Relaxed structures from a DFT study of these cases:
- WCl5 adsorbed on a full inhibitor layer of acetic acid (bound by AcOH + OH* → C2H3O2* + H2O; 5.4 per nm²) on amorphous Al2O3 with 7.2 OH per nm²
- the reaction [C2H3O2]* + WCl5 → Cl* + [C2H3O2]WCl4* at a full inhibitor layer of acetic acid (bound by AcOH + OH* → C2H3O2* + H2O; 5.4 per nm²) on amorphous Al2O3 with 7.2 OH per nm²
- the reaction O-H* + WCl5 → O-WCl4* + HCl at a full inhibitor layer of acetic acid (bound by AcOH + OH* → C2H3O2* + H2O; 5.4 per nm²) on amorphous Al2O3 with 7.2 OH per nm²
- WCl5 adsorbed on a full inhibitor layer of acetic acid (bound by AcOH + OH* → C2H3O2* + H2O; 5.4 per nm²), less one molecule per cell, on amorphous Al2O3 with 7.2 OH per nm²
- the reaction [C2H3O2]* + WCl5 → Cl* + [C2H3O2]WCl4* at a full inhibitor layer of acetic acid (bound by AcOH + OH* → C2H3O2* + H2O; 5.4 per nm²), less one molecule per cell, on amorphous Al2O3 with 7.2 OH per nm²
- the reaction O-H* + WCl5 → O-WCl4* + HCl at a full inhibitor layer of acetic acid (bound by AcOH + OH* → C2H3O2* + H2O; 5.4 per nm²), less one molecule per cell, on amorphous Al2O3 with 7.2 OH per nm²

They can include metastable forms and reference structures, such as a clean host or a free molecule. Learned potentials proposed many of the starting structures, and made any amorphous part.

A slab (Al36C10Cl5H24O66W, net moment 1 μB), relaxed in r2SCAN+rVV10 with the first 52 atoms held:
142
Lattice="10.3634 0 0 -0.0736 10.699 0 0 0 30" pbc="T T F"
H 0.559 4.656 6
H 9.607 0.713 6.199
H 5.632 10.403 6.731
O 0.467 5.129 6.829
O 9.748 10.666 6.761
H 9.216 6.821 7.071
O 5.081 10.394 7.52
H 5.85 3.325 7.611
H 1.074 0.032 7.696
O 8.667 6.339 7.703
O 9.895 2.857 7.856
O 7.309 9.059 7.923
O 7.394 1.112 8.008
O 5.21 2.731 8.013
O 2.407 3.369 8.13
Al 9.449 4.684 8.081
Al 1.776 5.05 8.104
O 2.843 6.349 8.106
Al 8.641 10.293 8.097
O 1.708 0.529 8.281
Al 1.059 2.227 8.485
Al 5.694 1.061 8.626
O 7.882 4.029 8.639
O 9.609 8.793 8.656
Al 8.473 2.212 8.85
Al 5.698 9.097 8.78
Al 8.071 7.672 8.858
O 3.776 9.044 9.201
Al 3.864 3.176 9.336
O 0.419 4.942 9.326
O 9.387 0.712 9.424
Al 3.141 7.388 9.432
O 4.031 1.361 9.509
O 6.329 7.542 9.528
Al 2.936 10.63 9.5
O 5.972 10.427 9.972
Al 6.879 4.149 10.114
O 0.801 2.328 10.245
O 5.134 4.168 10.174
Al 10.305 8.272 10.16
O 1.593 7.613 10.329
O 9.011 7.104 10.36
O 7.605 2.534 10.503
O 2.728 4.054 10.619
Al 0.226 0.58 10.739
O 4.096 6.629 10.674
Al 0.954 4.024 10.781
O 1.936 10.629 10.955
O 7.274 5.504 11.122
Al 5.875 6.843 11.183
O 9.971 9.604 11.252
Al 4.009 4.947 11.604
Al 5.871 10.148 11.628
Al 8.898 5.909 11.695
O 10.026 4.482 11.917
Al 8.04 1.844 12.071
Al 1.97 7.287 12.095
O 6.391 8.501 12.135
O 9.73 1.29 12.252
O 2.436 5.65 12.54
O 4.401 10.589 12.521
O 6.835 0.651 12.551
O 5.258 5.95 12.644
O 4.547 3.578 12.729
O 0.277 7.427 12.683
Al 2.547 10.388 12.703
Al 10.033 9.074 12.917
O 2.843 8.544 13.034
O 7.728 3.194 13.15
O 2.335 1.387 13.369
O 8.553 5.854 13.443
O 0.829 10.188 13.57
Al 6.081 3.454 13.71
Al 0.374 1.181 13.759
Al 3.556 2.56 13.75
Al 9.454 4.235 13.77
O 8.693 8.513 13.935
Al 6.925 8.596 13.876
Al 5.481 0.388 13.984
O 0.32 2.884 14.324
Al 2.123 5.396 14.268
Al 5.126 6.135 14.372
O 5.15 2.033 14.483
O 0.406 5.452 14.527
Al 9.65 6.886 14.468
O 5.496 7.839 14.614
H 1.654 3.324 14.656
O 2.609 3.729 14.697
Al 3.65 8.307 14.666
O 3.428 6.447 14.848
O 6.74 10.167 14.759
O 6.115 4.771 14.919
O 4.06 10.136 14.927
O 9.413 0.999 15.204
O 0.548 7.927 15.383
O 8.637 3.762 15.473
Al 8.077 0.083 15.815
H 3.763 10.431 15.792
O 8.45 6.545 15.872
Al 9.945 2.649 15.976
Al 7.551 5.006 15.984
O 2.528 8.553 16.121
C 1.354 8.094 16.332
O 7.093 1.284 16.799
O 0.9 1.465 16.846
H 8.529 6.994 16.752
O 8.342 9.481 16.945
O 5.481 6.417 17.116
Cl 0.389 4.172 17.401
O 6.974 4.854 17.656
C 0.973 7.736 17.718
H 5.848 9.915 17.685
H 2.542 10.352 17.746
H 3.412 1.236 17.767
H 0.952 6.641 17.766
C 7.678 8.781 17.832
H -0.039 8.068 17.939
C 1.32 1.304 18.004
C 7.318 1.658 17.993
C 6.012 5.699 17.96
H 5.502 2.722 18.072
C 2.631 0.63 18.236
O 8.078 7.679 18.188
H 1.686 8.113 18.445
C 6.427 9.361 18.426
O 8.473 1.494 18.488
C 6.189 2.24 18.763
H 5.825 8.561 18.846
O 0.69 1.728 19.045
H 6.718 10.039 19.235
H 2.836 0.513 19.297
H 5.672 1.42 19.27
C 5.612 5.707 19.404
H 6.548 2.938 19.512
H 5.102 4.772 19.645
H 4.933 6.529 19.609
Cl 9.835 9.913 19.937
H 6.502 5.769 20.03
W 9.568 1.491 20.295
Cl 9.212 3.752 20.345
Cl 7.633 1.062 21.443
Cl 0.481 1.483 22.159

A slab (Al36C10Cl5H24O66W, net moment 1 μB), relaxed in r2SCAN+rVV10 with the first 52 atoms held:
142
Lattice="10.3634 0 0 -0.0736 10.699 0 0 0 30" pbc="T T F"
H 0.559 4.656 6
H 9.607 0.713 6.199
H 5.632 10.403 6.731
O 0.467 5.129 6.829
O 9.748 10.666 6.761
H 9.216 6.821 7.071
O 5.081 10.394 7.52
H 5.85 3.325 7.611
H 1.074 0.032 7.696
O 8.667 6.339 7.703
O 9.895 2.857 7.856
O 7.309 9.059 7.923
O 7.394 1.112 8.008
O 5.21 2.731 8.013
O 2.407 3.369 8.13
Al 9.449 4.684 8.081
Al 1.776 5.05 8.104
O 2.843 6.349 8.106
Al 8.641 10.293 8.097
O 1.708 0.529 8.281
Al 1.059 2.227 8.485
Al 5.694 1.061 8.626
O 7.882 4.029 8.639
O 9.609 8.793 8.656
Al 8.473 2.212 8.85
Al 5.698 9.097 8.78
Al 8.071 7.672 8.858
O 3.776 9.044 9.201
Al 3.864 3.176 9.336
O 0.419 4.942 9.326
O 9.387 0.712 9.424
Al 3.141 7.388 9.432
O 4.031 1.361 9.509
O 6.329 7.542 9.528
Al 2.936 10.63 9.5
O 5.972 10.427 9.972
Al 6.879 4.149 10.114
O 0.801 2.328 10.245
O 5.134 4.168 10.174
Al 10.305 8.272 10.16
O 1.593 7.613 10.329
O 9.011 7.104 10.36
O 7.605 2.534 10.503
O 2.728 4.054 10.619
Al 0.226 0.58 10.739
O 4.096 6.629 10.674
Al 0.954 4.024 10.781
O 1.936 10.629 10.955
O 7.274 5.504 11.122
Al 5.875 6.843 11.183
O 9.971 9.604 11.252
Al 4.009 4.947 11.604
Al 5.864 10.15 11.628
Al 8.902 5.907 11.707
O 10.036 4.487 11.927
Al 8.04 1.843 12.075
Al 1.964 7.292 12.088
O 6.386 8.503 12.13
O 9.72 1.276 12.242
O 6.823 0.659 12.546
O 2.424 5.657 12.515
O 4.392 10.575 12.528
O 4.572 3.564 12.679
O 5.253 5.954 12.656
O 0.273 7.421 12.691
Al 2.533 10.375 12.698
Al 10.023 9.07 12.918
O 2.833 8.54 13.035
O 7.755 3.162 13.212
O 2.315 1.375 13.338
O 8.562 5.832 13.463
O 0.822 10.182 13.568
Al 0.363 1.179 13.744
Al 3.549 2.543 13.665
Al 6.078 3.431 13.688
Al 9.481 4.231 13.806
O 8.682 8.489 13.919
Al 6.921 8.597 13.869
Al 5.468 0.374 13.992
Al 2.118 5.4 14.237
O 0.266 2.863 14.316
O 5.114 2.024 14.435
Al 5.128 6.125 14.398
Al 9.637 6.894 14.477
H 1.661 3.316 14.625
O 2.601 3.729 14.558
O 0.416 5.471 14.582
O 5.492 7.84 14.613
Al 3.635 8.296 14.666
O 6.752 10.165 14.749
O 3.417 6.441 14.828
O 6.131 4.741 14.897
O 4.051 10.12 14.945
O 9.463 0.939 15.235
O 0.481 7.967 15.422
O 8.735 3.851 15.59
H 3.754 10.408 15.813
Al 8 0.191 15.856
O 8.404 6.583 15.886
Al 9.876 2.578 16.028
Al 7.534 5.019 15.99
O 2.499 8.508 16.123
C 1.346 8.008 16.334
O 6.861 1.432 16.55
H 4.906 3.162 16.728
H 8.463 7.056 16.746
H 5.585 9.02 16.89
O 5.309 6.315 16.971
O 8.249 9.697 17.1
H 0.747 0.074 17.239
Cl 1.295 3.256 17.157
H 4.225 1.689 17.39
C 6.313 1.825 17.633
C 4.971 2.472 17.566
O 6.884 4.887 17.629
H 1.061 6.347 17.564
O 9.26 1.866 17.689
C 1.041 7.439 17.675
C 7.49 8.849 17.766
C 5.867 5.678 17.869
C 6.027 9.162 17.879
H 0.032 7.706 17.995
O 7.969 7.815 18.215
H 5.872 10.186 18.206
C 0.6 0.254 18.303
H 1.788 7.729 18.408
C 9.751 1.089 18.539
H 4.731 2.961 18.506
H 5.549 8.484 18.577
H 1.46 0.802 18.693
O 6.822 1.607 18.76
H 0.426 10.018 18.849
C 5.459 5.781 19.302
H 4.455 6.188 19.392
O 9.223 0.961 19.699
H 5.542 4.818 19.803
H 6.172 6.45 19.792
Cl 8.467 3.772 20.151
W 7.605 1.69 20.64
Cl 6.912 10.161 20.88
Cl 5.621 2.515 21.382
Cl 8.609 1.671 22.662

A slab (Al36C10H24O66), relaxed in r2SCAN+rVV10 with the first 52 atoms held:
136
Lattice="10.3634 0 0 -0.0736 10.699 0 0 0 27.5" pbc="T T F"
H 0.559 4.656 6
H 9.607 0.713 6.199
H 5.632 10.403 6.731
O 0.467 5.129 6.829
O 9.748 10.666 6.761
H 9.216 6.821 7.071
O 5.081 10.394 7.52
H 5.85 3.325 7.611
H 1.074 0.032 7.696
O 8.667 6.339 7.703
O 9.895 2.857 7.856
O 7.309 9.059 7.923
O 7.394 1.112 8.008
O 5.21 2.731 8.013
O 2.407 3.369 8.13
Al 9.449 4.684 8.081
Al 1.776 5.05 8.104
O 2.843 6.349 8.106
Al 8.641 10.293 8.097
O 1.708 0.529 8.281
Al 1.059 2.227 8.485
Al 5.694 1.061 8.626
O 7.882 4.029 8.639
O 9.609 8.793 8.656
Al 8.473 2.212 8.85
Al 5.698 9.097 8.78
Al 8.071 7.672 8.858
O 3.776 9.044 9.201
Al 3.864 3.176 9.336
O 0.419 4.942 9.326
O 9.387 0.712 9.424
Al 3.141 7.388 9.432
O 4.031 1.361 9.509
O 6.329 7.542 9.528
Al 2.936 10.63 9.5
O 5.972 10.427 9.972
Al 6.879 4.149 10.114
O 0.801 2.328 10.245
O 5.134 4.168 10.174
Al 10.305 8.272 10.16
O 1.593 7.613 10.329
O 9.011 7.104 10.36
O 7.605 2.534 10.503
O 2.728 4.054 10.619
Al 0.226 0.58 10.739
O 4.096 6.629 10.674
Al 0.954 4.024 10.781
O 1.936 10.629 10.955
O 7.274 5.504 11.122
Al 5.875 6.843 11.183
O 9.971 9.604 11.252
Al 4.009 4.947 11.604
Al 5.88 10.152 11.633
Al 8.896 5.912 11.696
O 10.04 4.507 11.933
Al 8.044 1.849 12.081
Al 1.977 7.293 12.1
O 6.397 8.503 12.143
O 9.732 1.287 12.228
O 2.434 5.651 12.544
O 4.412 10.603 12.525
O 6.852 0.636 12.576
O 5.264 5.945 12.627
O 0.297 7.451 12.724
Al 2.563 10.387 12.693
O 4.52 3.598 12.766
Al 10.046 9.099 12.922
O 2.88 8.534 13.024
O 7.707 3.175 13.186
O 2.326 1.407 13.352
O 8.57 5.907 13.443
O 0.887 10.185 13.521
Al 0.408 1.185 13.717
Al 6.066 3.458 13.733
Al 3.528 2.574 13.779
Al 9.476 4.3 13.82
Al 6.927 8.604 13.886
Al 5.485 0.391 14.001
O 8.701 8.568 13.96
O 0.178 2.861 14.337
Al 2.122 5.391 14.27
Al 5.114 6.138 14.339
O 5.132 2.035 14.502
Al 9.661 6.931 14.49
O 0.421 5.492 14.59
O 5.495 7.835 14.608
H 1.547 3.315 14.693
O 2.513 3.704 14.707
Al 3.656 8.312 14.667
O 6.73 10.166 14.816
O 6.08 4.785 14.927
O 3.432 6.433 14.851
O 4.052 10.137 14.927
O 9.544 0.775 15.074
O 8.633 3.958 15.483
O 0.512 7.985 15.46
H 3.694 10.442 15.767
Al 8.1 10.681 15.793
Al 9.466 2.455 15.863
O 8.456 6.624 15.892
Al 7.47 5.134 16.038
O 2.543 8.52 16.123
C 1.405 7.987 16.347
H 1.628 0.694 16.367
O 7.859 1.583 16.637
H 8.57 7.088 16.759
H 3.19 1.427 16.895
H 5.42 2.543 17.091
O 5.85 6.38 17.058
O 8.317 9.518 17.062
C 2.144 1.253 17.151
O 0.205 2.651 17.201
H 5.436 0.809 17.34
C 1.489 2.591 17.454
H 1.244 6.259 17.518
O 6.963 4.619 17.704
C 1.175 7.346 17.666
C 5.758 1.761 17.771
C 7.25 1.78 17.864
O 2.127 3.503 17.939
C 6.013 5.483 17.909
H 0.171 7.549 18.035
C 7.868 8.784 18.048
H 2.113 0.642 18.056
H 5.851 9.386 18.22
O 8.352 7.683 18.282
H 1.938 7.643 18.38
H 5.313 1.893 18.753
H 4.278 4.708 18.799
O 7.894 1.916 18.86
C 6.732 9.319 18.863
C 5.139 5.317 19.1
H 6.961 10.313 19.246
H 4.762 6.282 19.43
H 6.519 8.64 19.683
H 5.667 4.803 19.9
